Relaxed surfaces of Y5Te7 (C2/m)

Miller indices refer to the conventional cell with roughly a = 14.4 Å, b = 4.3 Å, c = 13.1 Å, beta = 95.8°. A slab's termination, or an adsorbate's site, needn't be the most stable one. Unless it was free, the lattice is the bulk crystal's, which may come from another functional.

A (311) slab (28 Te and 20 Y atoms), relaxed in r2SCAN:
48
Lattice="9.7503 0 0 2.054 13.5754 0 0 0 24.6359" pbc="T T F"
Te 9.56 9.556 7.09
Te 1.79 3.836 7.167
Te 0 0.006 7.6
Te 5.89 1.781 7.61
Te 5.954 11.723 7.604
Te 7.858 5.833 7.669
Te 3.89 7.766 7.669
Y 1.062 6.807 7.831
Y 6.747 8.73 7.838
Y 2.875 1.087 7.87
Y 8.776 2.919 7.863
Y 8.944 12.414 7.888
Y 3.929 7.762 10.717
Y 5.894 11.657 10.724
Y 11.796 13.561 10.727
Te 2.907 1.073 10.825
Y 5.876 1.966 10.776
Te 8.803 2.909 10.833
Te 4.937 4.85 10.814
Y 7.825 5.836 10.775
Te 10.756 6.791 10.786
Te 6.86 8.746 10.808
Te 2.988 10.702 10.781
Te 8.883 12.528 10.839
Te 9.762 0.094 13.797
Te 2.034 3.876 13.828
Te 7.889 5.832 13.85
Te 3.958 7.773 13.822
Te 9.842 9.713 13.803
Te 5.988 11.55 13.811
Y 3 0.965 13.912
Te 5.907 1.921 13.855
Y 4.966 4.86 13.919
Y 1.07 6.787 13.861
Y 3.019 10.657 13.86
Y 8.903 12.636 13.909
Y 9.701 0.208 16.748
Y 2.148 3.892 16.798
Y 7.833 5.816 16.805
Y 9.869 9.703 16.773
Y 6.02 11.536 16.766
Te 2.941 0.899 17.031
Te 5.004 4.856 16.967
Te 1.036 6.79 16.967
Te 3.004 10.842 17.026
Te 8.895 12.616 17.036
Te 9.085 3.067 17.546
Te 7.105 8.787 17.469

A (001) slab (7 Te and 5 Y atoms), relaxed in r2SCAN with the first 4 atoms held:
12
Lattice="4.349 0 0 -2.1745 7.2465 0 0 0 26.3818" pbc="T T F"
Te 2.175 1.976 11.374
Y 0 4.009 12.305
Te 2.175 5.982 13.168
Te 0 2.742 15.058
Te 0 1.392 7.603
Y 2.175 3.159 8.654
Te 0 5.267 9.364
Y 0 0.004 10.345
Y 2.175 4.697 16.092
Te 0 6.589 17.14
Y 0 1.462 17.694
Te 2.175 3.201 18.769

A (10-1) slab (21 Te and 15 Y atoms), relaxed in r2SCAN:
36
Lattice="4.349 0 0 0 18.6083 0 0 0 29.7864" pbc="T T F"
Te 0 10.953 7.657
Te 2.175 18.418 8.401
Y 2.175 9.15 8.627
Te 0 6.868 8.672
Y 0 16.558 9.317
Te 2.175 14.355 9.502
Y 2.175 5.178 10.027
Y 0 12.349 10.391
Te 0 3.073 10.499
Y 2.175 0.957 11.218
Te 2.175 10.328 11.307
Te 0 17.536 12.085
Te 2.175 6.217 12.743
Te 0 13.378 13.387
Y 0 4.146 13.523
Te 2.175 2.062 14.171
Y 2.175 11.345 14.17
Y 0 0 14.893
Te 0 9.304 14.893
Y 2.175 7.264 15.616
Te 2.175 16.547 15.615
Y 0 14.462 16.263
Te 0 5.23 16.4
Te 2.175 12.392 17.044
Te 0 1.072 17.701
Te 2.175 8.28 18.479
Y 2.175 17.651 18.569
Te 0 15.535 19.288
Y 0 6.26 19.396
Y 2.175 13.43 19.759
Te 2.175 4.253 20.284
Y 0 2.05 20.469
Te 0 11.74 21.115
Y 2.175 9.458 21.16
Te 2.175 0.191 21.386
Te 0 7.655 22.129

A (511) slab (35 Te and 25 Y atoms), relaxed in r2SCAN:
60
Lattice="13.0662 0 0 2.9803 13.4026 0 0 0 27.2213" pbc="T T F"
Te 10.594 7.5 7.599
Te 11.693 1.759 8.172
Te 1.18 5.208 8.219
Y 11.363 4.696 8.274
Y 13.367 7.952 8.679
Te 2.889 9.286 8.914
Y 1.443 2.35 9.181
Te 5.194 12.861 9.214
Te 4.398 3.075 9.601
Y 5.724 9.92 9.793
Te 8.647 10.651 9.766
Te 6.56 6.941 9.891
Y 5.037 0.131 10.241
Te 7.928 1.054 10.541
Y 9.451 7.844 10.511
Y 7.125 4.002 10.554
Te 10.074 4.777 10.939
Y 10.843 1.783 11.118
Te 12.344 8.56 11.333
Te 14.548 12.295 11.581
Y 2.217 9.333 11.945
Te 0.659 2.699 11.993
Y 4.372 13.066 12.231
Te 2.942 6.357 12.287
Y 3.611 3.408 12.657
Te 5.095 10.113 12.691
Y 5.85 7.165 12.916
Te 4.307 0.368 13.095
Te 6.502 4.177 13.428
Y 7.238 1.213 13.611
Te 8.728 7.914 13.611
Te 10.954 11.651 13.793
Te 10.168 2.058 14.127
Y 11.606 8.664 14.305
Te 12.361 5.715 14.53
Y 13.845 12.421 14.564
Te 14.514 9.472 14.934
Y 13.084 2.762 14.99
Te 3.73 13.129 15.228
Y 2.172 6.495 15.277
Te 2.907 3.534 15.64
Te 5.112 7.269 15.888
Y 3.632 0.643 16.103
Te 7.382 11.051 16.282
Te 6.547 1.372 16.68
Y 8.005 7.985 16.71
Y 10.331 11.826 16.668
Y 9.439 2.295 16.981
Te 10.896 8.887 17.33
Y 11.732 5.908 17.428
Te 8.809 5.177 17.455
Te 13.058 12.754 17.62
Y 13.032 0.076 18.041
Te 12.262 2.967 18.007
Te 1.501 6.542 18.307
Y 4.088 7.876 18.542
Y 6.093 11.132 18.947
Te 2.783 0.667 19.05
Te 3.21 10.621 19.002
Te 6.862 8.328 19.622

A (10-2) slab (28 Te and 20 Y atoms), relaxed in r2SCAN with the first 12 atoms held:
48
Lattice="4.349 0 0 0 30.7089 0 0 0 27.5897" pbc="T T F"
Y 2.175 2.302 13.838
Te 0 4.455 13.786
Te 0 8.885 13.807
Y 2.175 11.064 13.811
Te 0 13.222 13.812
Y 2.175 15.38 13.814
Te 0 17.559 13.818
Te 0 21.989 13.838
Y 2.175 24.142 13.787
Te 0 26.378 13.772
Y 2.175 28.577 13.812
Te 0 0.066 13.853
Te 0 12.991 7.141
Te 0 8.782 7.515
Te 0 17.182 7.556
Te 0 4.554 7.671
Y 2.175 10.925 7.863
Y 2.175 15.152 7.87
Y 2.175 6.594 7.995
Te 2.175 19.826 10.397
Y 0 17.653 10.59
Te 2.175 2.213 10.652
Y 0 4.462 10.706
Y 0 8.852 10.734
Te 2.175 24.029 10.732
Te 2.175 28.657 10.725
Te 2.175 11.057 10.752
Te 2.175 15.456 10.786
Y 0 21.987 10.897
Y 0 30.69 10.888
Te 2.175 6.647 10.997
Y 0 8.855 16.724
Y 0 17.705 16.732
Te 2.175 2.252 16.827
Y 0 21.985 16.758
Te 2.175 28.595 16.832
Te 2.175 10.883 16.902
Te 2.175 15.686 16.922
Y 0 26.374 16.929
Y 0 4.497 16.976
Te 2.175 24.134 16.976
Te 2.175 6.656 17.165
Te 2.175 19.918 17.429
Y 2.175 2.092 19.765
Y 2.175 28.512 19.773
Te 0 4.119 20.023
Te 0 26.457 19.978
Te 0 30.649 20.471

A (20-1) slab (28 Te and 20 Y atoms), relaxed in r2SCAN:
48
Lattice="8.6981 0 0 2.1745 14.3325 0 0 0 28.4172" pbc="T T F"
Te 2.178 8.772 8.182
Te 6.523 8.782 8.191
Y 2.175 14.064 8.235
Te 4.421 12.508 9.01
Te 8.628 12.519 9.028
Y 4.351 7.375 9.712
Y 8.699 7.386 9.716
Te 4.352 1.859 9.982
Te 8.694 1.971 9.972
Y 2.176 10.82 10.449
Y 6.522 10.798 10.479
Te 2.168 5.454 10.733
Te 6.532 5.467 10.747
Y 2.234 0.278 11.394
Y 6.462 0.297 11.422
Te 4.342 9.228 11.986
Te 8.706 9.235 11.988
Y 4.355 3.877 12.263
Y 8.699 3.975 12.359
Te 2.176 12.924 12.792
Te 6.522 12.9 12.82
Te 2.162 2.255 13.72
Te 6.542 2.289 13.744
Y 4.329 11.248 14.207
Y 8.718 11.254 14.21
Te 4.331 5.88 14.673
Te 8.71 5.914 14.697
Te 2.173 9.578 15.625
Te 6.525 9.602 15.597
Y 2.174 4.194 16.058
Y 6.518 4.293 16.154
Te 4.342 13.267 16.429
Te 8.705 13.274 16.431
Y 4.41 7.872 16.995
Y 8.639 7.891 17.023
Te 4.34 2.703 17.67
Te 8.704 2.715 17.684
Y 6.526 11.704 17.938
Y 2.173 11.682 17.969
Te 2.179 6.198 18.445
Te 6.521 6.31 18.435
Y 2.174 0.783 18.702
Y 6.522 0.794 18.705
Te 4.419 9.983 19.389
Te 8.626 9.994 19.407
Y 2.174 8.438 20.182
Te 2.171 13.729 20.235
Te 6.524 13.72 20.226

A (40-5) slab (35 Te and 25 Y atoms), relaxed in r2SCAN with the first 24 atoms held:
60
Lattice="4.349 0 0 2.1745 42.7119 0 0 0 27.5727" pbc="T T F"
Te 4.349 22.078 11.726
Y 4.349 35.581 11.93
Te 2.175 6.427 12.052
Y 2.175 19.898 12.221
Te 2.175 33.473 12.393
Y 4.349 4.336 12.565
Te 4.349 17.807 12.734
Y 4.349 31.366 12.855
Te 2.175 2.156 13.06
Te 2.175 29.236 13.32
Y 0 0 13.493
Te 4.349 13.476 13.666
Te 4.349 40.556 13.927
Y 2.175 11.346 14.131
Te 2.175 24.905 14.252
Y 2.175 38.376 14.422
Te 4.349 9.239 14.594
Y 4.349 22.814 14.766
Te 4.349 36.284 14.935
Y 2.175 7.131 15.056
Te 2.175 20.634 15.261
Te 4.349 5.002 15.521
Y 4.349 18.478 15.694
Te 4.349 31.953 15.867
Te 4.349 11.771 7.625
Te 4.349 7.588 8.132
Y 2.175 9.858 8.372
Y 2.175 5.714 9.243
Te 2.175 19.143 9.24
Te 4.349 3.541 9.383
Te 2.175 14.964 9.834
Y 4.349 17.186 9.869
Te 4.349 30.37 9.892
Y 2.175 1.43 10.197
Te 4.349 26.121 10.333
Y 4.349 12.883 10.49
Y 2.175 28.416 10.524
Te 2.175 42.116 10.461
Te 2.175 10.775 11.156
Y 2.175 24.219 11.422
Te 2.175 37.573 11.43
Te 4.349 0.724 16.415
Y 4.349 14.268 16.477
Y 2.175 29.831 16.518
Te 2.175 16.587 16.744
Y 4.349 41.305 17.016
Te 2.175 12.337 17.1
Y 2.175 25.52 17.122
Te 4.349 27.745 17.14
Te 2.175 39.119 17.528
Te 4.349 23.566 17.749
Y 4.349 36.971 17.764
Te 2.175 7.62 18.107
Y 4.349 5.602 18.392
Y 4.349 32.847 18.661
Te 2.175 35.108 18.884
Y 4.349 1.376 19.286
Te 2.175 30.921 19.384
Te 2.175 3.61 19.505
Te 4.349 42.12 19.95

A (40-5) slab (56 Te and 40 Y atoms), relaxed in r2SCAN with the first 23 atoms held:
96
Lattice="4.349 0 0 2.1745 42.7119 0 0 0 34.1751" pbc="T T F"
Y 2.175 7.131 15.056
Te 2.175 20.634 15.261
Te 4.349 5.002 15.521
Y 4.349 18.478 15.694
Te 4.349 31.953 15.867
Te 2.175 16.322 16.127
Y 2.175 29.824 16.332
Te 4.349 0.671 16.453
Y 4.349 14.141 16.622
Te 4.349 27.717 16.794
Y 4.349 41.292 16.966
Te 2.175 12.05 17.136
Y 2.175 25.609 17.257
Te 2.175 39.111 17.461
Te 4.349 23.48 17.722
Y 4.349 36.955 17.895
Te 2.175 7.719 18.068
Te 2.175 34.799 18.328
Y 4.349 5.59 18.533
Te 4.349 19.149 18.654
Y 4.349 32.619 18.823
Te 2.175 3.482 18.995
Y 2.175 17.058 19.167
Te 4.349 11.752 7.625
Te 4.349 7.577 8.1
Y 2.175 9.851 8.379
Te 2.175 19.081 9.239
Y 2.175 5.747 9.274
Te 4.349 3.577 9.427
Te 2.175 14.916 9.845
Y 4.349 17.128 9.918
Te 4.349 30.257 9.852
Y 2.175 1.522 10.327
Te 4.349 26.07 10.315
Y 4.349 12.822 10.506
Te 2.175 42.187 10.467
Y 2.175 28.342 10.571
Te 2.175 10.714 11.176
Y 2.175 24.217 11.448
Te 2.175 37.551 11.441
Te 4.349 22.066 11.654
Te 2.175 6.504 12.065
Te 2.175 33.392 12.101
Y 4.349 35.601 12.122
Y 2.175 19.894 12.18
Y 4.349 4.35 12.56
Y 4.349 31.3 12.746
Te 4.349 17.771 12.782
Te 2.175 2.23 13.24
Te 2.175 29.177 13.378
Y 4.349 0.016 13.453
Te 4.349 13.46 13.602
Te 4.349 40.562 13.913
Y 2.175 11.356 14.167
Te 2.175 24.927 14.262
Y 2.175 38.39 14.358
Te 4.349 9.246 14.615
Y 4.349 22.772 14.765
Te 4.349 36.268 14.98
Te 2.175 30.474 19.327
Y 4.349 1.364 19.419
Te 4.349 14.878 19.651
Te 4.349 41.973 19.985
Y 2.175 12.718 20.082
Te 2.175 26.25 20.208
Te 4.349 10.59 20.58
Y 4.349 24.12 20.824
Te 4.349 37.647 20.811
Y 2.175 8.438 21.017
Te 2.175 22.009 21.299
Y 2.175 35.52 21.409
Te 4.349 6.282 21.526
Y 4.349 19.894 21.733
Te 4.349 33.343 21.931
Te 2.175 17.689 22.104
Y 2.175 31.187 22.144
Te 4.349 2.003 22.411
Te 2.175 13.444 23.025
Y 2.175 27.049 23.024
Y 4.349 42.608 23.086
Te 4.349 29.334 23.277
Y 4.349 11.319 23.644
Te 4.349 25.131 23.727
Y 4.349 38.295 23.672
Te 2.175 40.51 23.738
Te 2.175 9.142 24.135
Y 4.349 6.992 24.34
Te 2.175 36.342 24.349
Te 4.349 20.288 24.771
Y 2.175 18.258 24.99
Y 4.349 2.873 25.207
Te 2.175 5.144 25.477
Y 2.175 14.063 25.905
Te 2.175 0.971 25.962
Te 4.349 16.294 26.127
Te 4.349 12.106 26.581

A (20-5) slab (35 Te and 25 Y atoms), relaxed in r2SCAN with the first 22 atoms held:
60
Lattice="4.349 0 0 2.1745 37.4026 0 0 0 27.4829" pbc="T T F"
Te 2.175 14.4 11.573
Y 4.349 16.572 11.755
Te 2.175 18.722 11.933
Y 4.349 20.872 12.111
Te 2.175 23.044 12.293
Te 2.175 27.458 12.676
Y 4.349 29.607 12.801
Te 2.175 31.837 12.97
Y 4.349 34.025 13.19
Te 2.175 36.213 13.41
Y 2.175 1.04 13.578
Te 4.349 3.189 13.703
Te 4.349 7.603 14.086
Y 2.175 9.775 14.268
Te 4.349 11.925 14.446
Y 2.175 14.076 14.624
Te 4.349 16.247 14.806
Te 4.349 20.661 15.19
Y 2.175 22.811 15.314
Te 4.349 25.04 15.483
Y 2.175 27.228 15.703
Te 4.349 29.416 15.923
Te 4.349 3.851 7.613
Te 4.349 8.093 7.819
Te 4.349 12.341 7.803
Y 2.175 5.853 8.105
Y 2.175 10.221 8.34
Te 4.349 16.529 8.629
Y 2.175 14.5 8.657
Te 4.349 25.564 8.897
Te 4.349 21.318 9.052
Y 2.175 23.332 9.374
Y 2.175 27.657 9.737
Te 4.349 29.72 9.742
Te 4.349 34.373 10.123
Te 2.175 1.231 10.392
Y 2.175 36.391 10.448
Y 4.349 3.469 10.634
Y 4.349 7.852 11.028
Te 2.175 5.631 11.097
Te 2.175 10.045 11.226
Y 2.175 31.611 16.137
Te 4.349 33.834 16.2
Te 2.175 0.764 16.56
Y 4.349 2.993 16.879
Y 4.349 7.353 16.991
Te 2.175 5.129 17.236
Te 2.175 9.36 17.338
Y 4.349 16.164 17.724
Te 2.175 14.138 17.754
Y 4.349 20.448 18.08
Y 4.349 24.858 18.431
Te 2.175 18.328 18.586
Te 2.175 22.587 18.582
Te 2.175 26.871 18.774
Y 4.349 33.545 19.135
Te 2.175 31.481 19.168
Y 2.175 0.415 19.479
Te 4.349 2.414 19.896
Te 2.175 35.614 20.005

A (10-3) slab (35 Te and 25 Y atoms), relaxed in r2SCAN with the first 22 atoms held:
60
Lattice="4.349 0 0 0 44.2708 0 0 0 25.5638" pbc="T T F"
Te 2.175 4.872 11.003
Y 2.175 26.972 10.958
Y 0 7.088 11.297
Te 0 29.13 11.263
Te 2.175 9.227 11.544
Te 0 33.515 11.897
Y 2.175 35.654 12.143
Te 2.175 13.612 12.177
Te 0 37.87 12.438
Y 0 15.77 12.482
Te 2.175 17.907 12.782
Y 2.175 40.042 12.782
Y 0 20.044 13.082
Te 0 42.214 13.126
Y 2.175 0.16 13.42
Te 2.175 22.202 13.387
Te 0 2.299 13.667
Te 2.175 26.587 14.02
Te 0 6.684 14.3
Y 0 28.726 14.267
Y 2.175 8.842 14.605
Te 2.175 30.942 14.561
Te 0 3.257 7.54
Te 2.175 27.659 7.92
Te 0 7.501 8.048
Te 2.175 31.896 8.013
Y 2.175 5.253 8.065
Te 0 11.736 8.265
Y 0 29.645 8.375
Y 2.175 9.592 8.663
Y 0 33.929 8.986
Te 2.175 35.992 9.115
Y 2.175 13.825 9.259
Te 0 15.851 9.348
Te 2.175 40.551 9.739
Te 0 20.67 10.054
Te 2.175 0.519 10.242
Y 0 42.548 10.174
Te 0 24.858 10.426
Y 2.175 22.663 10.488
Y 0 2.732 10.552
Y 0 33.082 15.011
Te 0 10.956 15.138
Y 2.175 13.151 15.076
Te 2.175 35.295 15.322
Y 0 37.536 15.39
Te 0 15.144 15.509
Te 2.175 39.533 15.825
Te 0 19.963 16.216
Y 2.175 21.989 16.305
Te 2.175 44.093 16.448
Y 0 1.885 16.578
Y 2.175 26.222 16.9
Y 0 6.169 17.188
Te 0 24.078 17.299
Te 0 28.313 17.515
Y 2.175 30.561 17.499
Te 2.175 3.918 17.551
Te 2.175 8.155 17.643
Te 0 32.557 18.024

A (20-3) slab (21 Te and 15 Y atoms), relaxed in r2SCAN with the first 12 atoms held:
36
Lattice="4.349 0 0 2.1745 24.334 0 0 0 26.3522" pbc="T T F"
Te 2.175 6.532 11.513
Y 4.349 4.403 11.835
Te 2.175 2.186 12.131
Y 0 0 12.367
Te 4.349 22.148 12.604
Y 2.175 19.931 12.9
Te 4.349 17.802 13.222
Te 4.349 13.405 13.758
Y 2.175 11.242 14.029
Te 4.349 9.101 14.299
Y 2.175 6.961 14.569
Te 4.349 4.798 14.839
Te 4.349 12.246 7.592
Te 4.349 8.035 7.707
Y 2.175 10.271 8.158
Te 4.349 3.895 8.596
Y 2.175 6.071 8.651
Y 2.175 1.721 9.214
Te 2.175 24.015 9.295
Te 2.175 19.43 9.886
Te 2.175 15.219 10.084
Y 4.349 17.422 10.304
Y 4.349 13.086 10.546
Te 2.175 10.928 11.015
Te 4.349 0.429 15.347
Y 4.349 22.584 15.751
Y 4.349 18.181 16.119
Te 2.175 20.35 16.07
Y 4.349 13.926 16.629
Te 2.175 16.212 17.034
Te 2.175 11.946 17.074
Te 2.175 7.163 17.652
Y 4.349 5.128 17.753
Y 4.349 0.832 18.262
Te 2.175 3.041 18.674
Te 4.349 23.147 18.744

A (10-2) slab (28 Te and 20 Y atoms), relaxed in r2SCAN with the first 24 atoms held:
48
Lattice="4.349 0 0 0 30.7089 0 0 0 24.5638" pbc="T T F"
Y 0 0.001 10.726
Te 2.175 2.237 10.711
Te 2.175 11.023 10.725
Te 2.175 15.453 10.746
Y 0 17.633 10.75
Y 0 4.436 10.751
Te 2.175 6.635 10.792
Y 0 8.87 10.777
Te 2.175 19.79 10.751
Y 0 21.948 10.753
Te 2.175 24.127 10.757
Te 2.175 28.558 10.777
Y 2.175 2.302 13.838
Te 0 4.455 13.786
Te 0 8.885 13.807
Y 2.175 11.064 13.811
Te 0 13.222 13.812
Y 2.175 15.38 13.814
Te 0 17.559 13.818
Te 0 21.989 13.838
Y 2.175 24.142 13.787
Te 0 26.378 13.772
Y 2.175 28.577 13.812
Te 0 0.066 13.853
Te 0 13.077 7.151
Te 0 26.356 7.153
Te 0 8.83 7.498
Te 0 17.322 7.632
Te 0 4.543 7.66
Te 0 22.136 7.662
Te 0 30.567 7.664
Y 2.175 6.578 7.836
Y 2.175 11.002 7.827
Y 2.175 15.302 7.83
Y 2.175 24.17 7.822
Y 2.175 28.509 7.829
Y 0 4.504 16.735
Y 0 8.842 16.742
Y 0 17.71 16.734
Y 0 22.01 16.737
Y 0 26.435 16.728
Te 2.175 2.446 16.9
Te 2.175 10.876 16.902
Te 2.175 15.69 16.932
Te 2.175 28.47 16.904
Te 2.175 24.183 17.066
Te 2.175 6.656 17.411
Te 2.175 19.935 17.413
